Relaxed structures from a DFT study of interstitial W at the 90° Shockley partial in Si (Fd-3m)

They can include metastable forms and reference structures, such as a clean host or a free molecule. Learned potentials proposed many of the starting structures, and made any amorphous part.

The defect in the dipole's cell (Si576W), relaxed in r2SCAN:
577
Lattice="18.8602 -18.9094 0.0129 21.0645 18.9094 -0.0214 0 0 15.3992" pbc="T T T"
Si 19.641 -16.149 0.018
Si 21.829 -15.348 0.019
Si 15.071 -12.996 0.014
Si 21.738 -12.991 0.014
Si 17.293 -12.202 0.017
Si 23.923 -12.161 0.013
Si 10.549 -9.866 0.016
Si 17.262 -9.837 0.013
Si 23.9 -9.819 0.01
Si 19.487 -9.052 0.013
Si 19.516 -6.692 0.013
Si 26.123 -6.698 0.014
Si 8.261 -5.884 0.009
Si 15.07 -5.896 0.005
Si 21.742 -5.901 0.013
Si 28.329 -5.916 0.039
Si 28.381 -3.579 0.029
Si 15.169 -3.529 0.004
Si 21.854 -3.542 0.008
Si 3.683 -2.757 0.02
Si 17.443 -2.756 0.005
Si 24.091 -2.753 -0.002
Si 17.738 -0.406 0.014
Si 1.083 0.397 0.029
Si 19.976 0.399 -0.005
Si 20.259 2.748 0.006
Si 34.016 2.707 0.012
Si 7.339 2.79 0.002
Si 13.744 2.895 0.018
Si 29.33 3.431 0.045
Si 22.509 3.544 0.006
Si 36.225 3.549 0.004
Si 15.954 3.603 0.009
Si 29.362 5.828 0.02
Si 16.017 5.937 0.011
Si 22.617 5.903 0.004
Si 31.609 6.642 -0.002
Si 18.226 6.711 0.003
Si 24.862 6.679 0.006
Si 24.893 9.046 0.003
Si 11.637 9.062 -0.012
Si 18.248 9.058 0.004
Si 13.848 9.806 0.022
Si 20.457 9.85 -0.002
Si 27.129 9.827 0.013
Si 20.427 12.205 -0.003
Si 27.105 12.203 0.001
Si 16.038 12.947 -0.015
Si 22.634 12.995 -0.005
Si 22.54 15.354 -0.007
Si 18.108 16.135 -0.012
Si 30.593 -2.866 0.127
Si 3.349 -0.398 0.081
Si 7.63 0.427 0.071
Si 13.853 12.14 0.104
Si 13.349 0.613 0.264
Si 31.134 -0.619 0.659
Si 11.135 0.616 1.255
Si 33.339 -0.606 1.657
Si 11.721 -3.424 1.806
Si 10.578 2.867 1.762
Si 16.324 -16.145 1.941
Si 18.525 -15.344 1.944
Si 18.423 -12.988 1.939
Si 25.024 -12.959 1.924
Si 13.897 -12.255 1.937
Si 20.63 -12.197 1.937
Si 13.893 -9.863 1.93
Si 20.598 -9.841 1.934
Si 27.186 -9.819 1.91
Si 16.132 -9.062 1.94
Si 29.402 -9.091 1.925
Si 9.432 -9.042 1.942
Si 22.806 -9.041 1.936
Si 29.391 -6.771 1.94
Si 16.165 -6.686 1.942
Si 22.829 -6.69 1.936
Si 9.436 -6.637 1.93
Si 18.412 -5.907 1.939
Si 25.042 -5.908 1.933
Si 11.688 -5.824 1.869
Si 25.139 -3.556 1.927
Si 4.836 -3.535 1.948
Si 18.519 -3.543 1.94
Si 33.747 -2.896 1.921
Si 20.77 -2.751 1.93
Si 14.058 -2.701 1.909
Si 21.04 -0.399 1.916
Si 27.606 -0.424 1.888
Si 23.309 0.393 1.869
Si 37.709 0.403 1.912
Si 23.618 2.742 1.92
Si 4.076 2.761 1.934
Si 16.967 2.755 1.939
Si 32.732 3.385 1.928
Si 19.193 3.547 1.934
Si 25.911 3.496 1.918
Si 6.227 3.608 1.905
Si 12.711 3.731 1.923
Si 32.721 5.8 1.92
Si 19.297 5.902 1.929
Si 25.987 5.871 1.922
Si 12.734 6.038 1.933
Si 14.95 6.735 1.936
Si 21.522 6.698 1.928
Si 8.342 6.768 1.864
Si 28.268 9.028 1.937
Si 14.956 9.062 1.948
Si 21.556 9.058 1.927
Si 17.154 9.848 1.928
Si 23.781 9.847 1.925
Si 17.124 12.192 1.929
Si 23.759 12.211 1.923
Si 19.315 12.99 1.922
Si 25.982 13.008 1.926
Si 19.214 15.34 1.913
Si 21.399 16.144 1.915
Si 21.081 18.502 1.925
Si 31.581 -6.003 2.031
Si 27.355 -2.781 1.954
Si 7.059 -2.706 1.956
Si 14.529 -0.372 2.01
Si 4.48 0.414 2
Si 16.747 0.401 1.963
Si 30.383 2.643 2.028
Si 28.25 6.629 1.959
Si 31.57 -3.68 2.073
Si 6.793 -0.339 2.107
Si 29.806 0.336 2.319
Si 11.234 -0.342 3.463
Si 34.249 0.335 3.675
Si 9.468 3.684 3.696
Si 26.089 -9.068 3.842
Si 12.776 -9.032 3.847
Si 12.792 -6.632 3.825
Si 24.074 -2.758 3.848
Si 10.66 -2.649 3.754
Si 24.292 -0.403 3.825
Si 36.564 -0.416 3.782
Si 1.104 0.405 3.844
Si 26.509 0.375 3.778
Si 33.985 2.702 3.826
Si 13.684 2.784 3.829
Si 22.522 3.542 3.846
Si 36.209 3.531 3.834
Si 22.628 5.906 3.848
Si 9.449 6.009 3.766
Si 24.875 6.687 3.844
Si 18.237 9.038 3.85
Si 24.91 9.062 3.846
Si 20.419 12.195 3.846
Si 27.149 12.251 3.846
Si 22.625 12.986 3.845
Si 22.522 15.342 3.839
Si 18.109 16.147 3.835
Si 19.648 -16.145 3.868
Si 21.833 -15.341 3.87
Si 15.064 -13.012 3.857
Si 21.735 -12.991 3.863
Si 17.288 -12.214 3.861
Si 23.926 -12.193 3.858
Si 10.548 -9.872 3.863
Si 23.89 -9.85 3.857
Si 17.263 -9.849 3.859
Si 19.488 -9.06 3.859
Si 19.518 -6.7 3.859
Si 26.089 -6.74 3.854
Si 28.303 -6.037 3.862
Si 15.053 -5.87 3.864
Si 21.741 -5.904 3.859
Si 8.324 -5.804 3.864
Si 28.33 -3.73 3.857
Si 34.816 -3.608 3.875
Si 15.128 -3.493 3.87
Si 21.848 -3.549 3.852
Si 8.312 -3.389 3.854
Si 3.658 -2.766 3.864
Si 17.422 -2.743 3.867
Si 3.336 -0.406 3.869
Si 17.721 -0.394 3.923
Si 13.43 0.426 3.902
Si 19.991 0.397 3.874
Si 20.271 2.749 3.856
Si 26.983 2.701 3.876
Si 7.295 2.893 3.857
Si 15.901 3.555 3.859
Si 29.356 5.819 3.914
Si 15.992 5.907 3.862
Si 31.608 6.633 3.853
Si 18.208 6.688 3.853
Si 11.641 6.777 3.854
Si 11.634 9.097 3.861
Si 13.854 9.814 3.877
Si 20.446 9.839 3.852
Si 27.151 9.859 3.854
Si 13.845 12.136 3.904
Si 16.021 12.96 3.86
Si 30.463 -2.865 4.013
Si 29.323 3.419 3.977
Si 7.704 0.603 4.123
Si 29.906 -0.616 4.529
Si 9.908 0.608 5.124
Si 27.691 -0.608 5.522
Si 10.445 2.852 5.629
Si 11.711 -3.435 5.739
Si 33.412 -0.43 5.712
Si 37.697 0.396 5.701
Si 8.357 6.75 5.716
Si 21.103 18.511 5.74
Si 16.3 -16.155 5.784
Si 18.508 -15.356 5.791
Si 18.413 -12.997 5.789
Si 25.023 -12.943 5.797
Si 13.94 -12.208 5.782
Si 20.622 -12.207 5.789
Si 20.588 -9.852 5.787
Si 13.915 -9.832 5.77
Si 27.193 -9.827 5.762
Si 22.796 -9.059 5.782
Si 29.397 -9.059 5.799
Si 9.43 -9.048 5.789
Si 16.15 -9.048 5.782
Si 16.179 -6.681 5.779
Si 22.815 -6.712 5.783
Si 29.387 -6.737 5.812
Si 9.435 -6.647 5.785
Si 31.588 -5.991 5.817
Si 18.423 -5.905 5.782
Si 25.026 -5.942 5.779
Si 11.681 -5.832 5.763
Si 4.821 -3.552 5.779
Si 25.087 -3.607 5.778
Si 18.533 -3.547 5.78
Si 27.295 -2.89 5.756
Si 20.782 -2.751 5.779
Si 33.706 -2.792 5.78
Si 7.029 -2.708 5.77
Si 14.018 -2.696 5.818
Si 21.063 -0.401 5.791
Si 4.319 0.408 5.821
Si 16.587 0.406 5.846
Si 23.301 0.404 5.773
Si 16.955 2.748 5.785
Si 4.08 2.773 5.783
Si 23.6 2.754 5.781
Si 19.189 3.54 5.777
Si 25.873 3.531 5.779
Si 32.857 3.505 5.784
Si 6.236 3.631 5.801
Si 12.658 3.587 5.756
Si 12.7 5.934 5.765
Si 19.295 5.899 5.778
Si 25.972 5.896 5.779
Si 32.783 5.879 5.773
Si 14.913 6.698 5.788
Si 21.523 6.689 5.774
Si 28.229 6.662 5.809
Si 14.935 9.04 5.801
Si 21.555 9.05 5.773
Si 28.259 9.048 5.786
Si 17.145 9.816 5.777
Si 23.781 9.835 5.772
Si 17.13 12.157 5.764
Si 23.753 12.2 5.768
Si 19.313 12.99 5.768
Si 25.974 12.993 5.769
Si 19.218 15.347 5.762
Si 21.406 16.148 5.764
Si 31.579 -3.673 5.885
Si 6.528 -0.374 5.883
Si 14.265 -0.334 5.947
Si 30.633 2.675 5.887
Si 31.226 0.366 6.18
Si 9.814 -0.373 7.309
Si 26.772 0.339 7.536
Si 10.409 -2.681 7.596
Si 24.451 -0.409 7.64
Si 34.518 0.372 7.598
Si 9.465 3.676 7.588
Si 9.442 5.999 7.643
Si 19.641 -16.149 7.717
Si 21.829 -15.347 7.719
Si 15.072 -12.996 7.713
Si 21.739 -12.99 7.714
Si 17.293 -12.202 7.716
Si 23.924 -12.16 7.713
Si 10.55 -9.866 7.716
Si 17.262 -9.836 7.712
Si 23.901 -9.818 7.71
Si 12.785 -9.053 7.697
Si 19.487 -9.052 7.712
Si 26.109 -9.035 7.689
Si 12.814 -6.667 7.675
Si 19.518 -6.691 7.712
Si 26.132 -6.696 7.701
Si 8.261 -5.884 7.709
Si 15.07 -5.896 7.706
Si 21.745 -5.9 7.708
Si 28.339 -5.909 7.73
Si 28.384 -3.574 7.71
Si 34.815 -3.63 7.679
Si 8.186 -3.51 7.698
Si 15.169 -3.53 7.705
Si 21.854 -3.542 7.708
Si 3.682 -2.757 7.718
Si 17.443 -2.756 7.705
Si 24.089 -2.752 7.703
Si 17.738 -0.407 7.713
Si 36.728 -0.408 7.66
Si 1.083 0.397 7.728
Si 19.976 0.399 7.694
Si 20.26 2.748 7.706
Si 27.023 2.697 7.665
Si 34.017 2.706 7.711
Si 7.34 2.791 7.701
Si 13.744 2.895 7.716
Si 29.334 3.429 7.745
Si 22.509 3.544 7.706
Si 36.225 3.549 7.702
Si 15.953 3.603 7.706
Si 29.363 5.826 7.721
Si 16.016 5.938 7.709
Si 22.617 5.903 7.704
Si 31.61 6.642 7.698
Si 11.644 6.747 7.687
Si 18.226 6.712 7.704
Si 24.862 6.679 7.706
Si 24.893 9.046 7.703
Si 11.633 9.072 7.702
Si 18.248 9.059 7.706
Si 13.843 9.82 7.734
Si 20.456 9.85 7.698
Si 27.129 9.827 7.713
Si 13.858 12.161 7.697
Si 20.425 12.206 7.695
Si 27.105 12.203 7.7
Si 16.05 12.949 7.687
Si 22.634 12.996 7.693
Si 22.54 15.354 7.69
Si 18.11 16.137 7.686
Si 3.349 -0.398 7.779
Si 7.63 0.428 7.771
Si 30.597 -2.871 7.852
Si 13.348 0.613 7.962
Si 31.138 -0.63 8.364
Si 11.135 0.616 8.955
Si 33.347 -0.618 9.353
Si 11.72 -3.424 9.505
Si 10.578 2.868 9.46
Si 16.325 -16.145 9.639
Si 18.525 -15.344 9.643
Si 18.423 -12.988 9.638
Si 25.024 -12.96 9.623
Si 13.898 -12.255 9.637
Si 20.63 -12.197 9.637
Si 13.894 -9.862 9.629
Si 20.598 -9.841 9.633
Si 27.189 -9.82 9.609
Si 16.133 -9.062 9.639
Si 29.404 -9.085 9.646
Si 9.432 -9.042 9.642
Si 22.806 -9.041 9.634
Si 29.383 -6.767 9.631
Si 16.167 -6.686 9.641
Si 22.833 -6.69 9.631
Si 9.436 -6.637 9.63
Si 18.414 -5.907 9.638
Si 25.049 -5.902 9.619
Si 11.687 -5.824 9.569
Si 4.835 -3.535 9.647
Si 18.52 -3.543 9.641
Si 25.153 -3.55 9.629
Si 33.767 -2.904 9.631
Si 20.772 -2.751 9.631
Si 27.368 -2.771 9.629
Si 14.058 -2.701 9.608
Si 21.044 -0.399 9.612
Si 27.613 -0.418 9.579
Si 23.315 0.391 9.562
Si 37.711 0.404 9.612
Si 23.62 2.741 9.618
Si 4.075 2.76 9.633
Si 16.967 2.755 9.636
Si 32.735 3.386 9.628
Si 19.193 3.547 9.633
Si 25.914 3.491 9.615
Si 6.226 3.607 9.605
Si 12.712 3.73 9.621
Si 32.722 5.801 9.619
Si 19.297 5.902 9.629
Si 25.988 5.868 9.62
Si 12.735 6.037 9.631
Si 14.951 6.735 9.633
Si 21.522 6.698 9.628
Si 8.343 6.767 9.563
Si 28.268 9.028 9.637
Si 21.556 9.058 9.626
Si 17.153 9.849 9.631
Si 23.781 9.846 9.625
Si 17.123 12.193 9.635
Si 23.757 12.211 9.622
Si 19.315 12.989 9.621
Si 25.981 13.008 9.625
Si 19.218 15.34 9.61
Si 21.402 16.144 9.613
Si 21.082 18.502 9.624
Si 31.646 -6.082 9.661
Si 7.059 -2.706 9.655
Si 14.529 -0.372 9.709
Si 4.479 0.414 9.7
Si 16.747 0.401 9.661
Si 30.389 2.639 9.728
Si 28.251 6.628 9.659
Si 14.956 9.062 9.65
Si 31.573 -3.617 9.819
Si 6.792 -0.34 9.806
Si 29.811 0.33 10.027
Si 11.234 -0.342 11.162
Si 34.252 0.33 11.372
Si 9.467 3.683 11.396
Si 26.082 -9.098 11.543
Si 12.776 -9.032 11.546
Si 12.793 -6.632 11.524
Si 28.29 -3.732 11.529
Si 24.081 -2.758 11.547
Si 10.66 -2.649 11.453
Si 24.289 -0.404 11.522
Si 36.568 -0.415 11.482
Si 1.103 0.403 11.545
Si 26.506 0.372 11.472
Si 33.986 2.699 11.524
Si 13.685 2.783 11.528
Si 22.523 3.541 11.544
Si 36.21 3.53 11.534
Si 22.629 5.905 11.547
Si 9.449 6.007 11.466
Si 24.876 6.684 11.543
Si 24.911 9.06 11.545
Si 20.418 12.195 11.547
Si 27.147 12.251 11.546
Si 22.624 12.986 11.545
Si 22.521 15.342 11.539
Si 18.124 16.15 11.535
Si 19.645 -16.148 11.568
Si 21.83 -15.346 11.57
Si 15.064 -13.012 11.557
Si 21.73 -12.997 11.562
Si 17.288 -12.214 11.561
Si 23.921 -12.202 11.558
Si 10.548 -9.872 11.562
Si 23.879 -9.862 11.556
Si 17.263 -9.849 11.559
Si 19.488 -9.06 11.558
Si 26.033 -6.774 11.561
Si 19.521 -6.7 11.557
Si 28.207 -6.054 11.573
Si 15.054 -5.87 11.564
Si 21.746 -5.904 11.556
Si 8.323 -5.804 11.563
W 30.514 -5.245 11.604
Si 34.837 -3.605 11.576
Si 15.128 -3.492 11.569
Si 21.854 -3.549 11.551
Si 8.311 -3.389 11.553
Si 3.657 -2.767 11.563
Si 17.422 -2.743 11.566
Si 3.335 -0.406 11.569
Si 17.723 -0.393 11.621
Si 13.43 0.426 11.601
Si 19.994 0.397 11.571
Si 20.272 2.749 11.554
Si 26.984 2.697 11.576
Si 7.294 2.892 11.557
Si 15.902 3.553 11.557
Si 29.357 5.817 11.613
Si 15.993 5.904 11.558
Si 31.608 6.633 11.552
Si 18.208 6.688 11.552
Si 11.642 6.769 11.553
Si 18.239 9.038 11.55
Si 11.639 9.085 11.56
Si 13.851 9.801 11.578
Si 20.447 9.839 11.551
Si 27.151 9.859 11.554
Si 13.877 12.114 11.618
Si 16.029 12.971 11.565
Si 30.484 -2.767 11.696
Si 29.324 3.416 11.675
Si 7.703 0.602 11.823
Si 29.849 -0.569 12.274
Si 9.907 0.607 12.824
Si 27.658 -0.597 13.247
Si 10.445 2.851 13.328
Si 11.711 -3.434 13.438
Si 33.416 -0.435 13.408
Si 37.698 0.396 13.403
Si 8.356 6.745 13.417
Si 21.103 18.509 13.442
Si 16.3 -16.154 13.485
Si 18.507 -15.357 13.491
Si 18.413 -12.998 13.489
Si 25.022 -12.946 13.497
Si 13.941 -12.206 13.482
Si 20.621 -12.208 13.489
Si 20.587 -9.852 13.487
Si 13.916 -9.83 13.47
Si 27.198 -9.832 13.464
Si 22.795 -9.06 13.482
Si 29.403 -9.067 13.484
Si 9.43 -9.048 13.488
Si 16.151 -9.047 13.481
Si 29.37 -6.755 13.541
Si 16.181 -6.68 13.478
Si 22.81 -6.713 13.487
Si 9.434 -6.647 13.485
Si 18.425 -5.905 13.481
Si 25.019 -5.936 13.496
Si 11.681 -5.832 13.463
Si 4.82 -3.552 13.479
Si 25.103 -3.602 13.475
Si 18.534 -3.546 13.479
Si 27.317 -2.893 13.461
Si 20.784 -2.751 13.478
Si 33.722 -2.792 13.467
Si 7.029 -2.709 13.47
Si 14.018 -2.695 13.518
Si 21.062 -0.4 13.49
Si 4.318 0.407 13.521
Si 16.588 0.407 13.545
Si 23.3 0.405 13.471
Si 16.954 2.749 13.484
Si 4.078 2.771 13.482
Si 23.599 2.754 13.48
Si 19.189 3.54 13.476
Si 25.873 3.528 13.479
Si 32.86 3.508 13.483
Si 6.235 3.629 13.501
Si 12.658 3.583 13.455
Si 12.703 5.928 13.464
Si 19.295 5.899 13.476
Si 25.972 5.894 13.478
Si 32.785 5.881 13.472
Si 14.917 6.689 13.486
Si 21.523 6.689 13.473
Si 28.229 6.662 13.507
Si 14.94 9.027 13.496
Si 21.556 9.049 13.473
Si 28.259 9.048 13.485
Si 17.144 9.816 13.474
Si 23.781 9.834 13.471
Si 17.129 12.158 13.468
Si 23.753 12.199 13.468
Si 19.312 12.988 13.471
Si 25.974 12.993 13.469
Si 19.221 15.345 13.466
Si 21.408 16.147 13.466
Si 31.629 -6.047 13.616
Si 31.607 -3.675 13.574
Si 6.527 -0.375 13.583
Si 14.265 -0.333 13.647
Si 30.637 2.681 13.588
Si 31.235 0.376 13.887
Si 9.814 -0.373 15.009
Si 10.409 -2.681 15.296
Si 24.438 -0.408 15.346
Si 26.75 0.344 15.255
Si 34.515 0.372 15.297
Si 9.464 3.674 15.289
Si 9.441 5.996 15.343
Si 12.785 -9.053 15.397
Si 26.108 -9.037 15.387
Si 12.814 -6.667 15.374
Si 34.811 -3.63 15.377
Si 8.186 -3.51 15.398
Si 36.725 -0.41 15.36
Si 27.018 2.7 15.37
Si 11.645 6.74 15.384
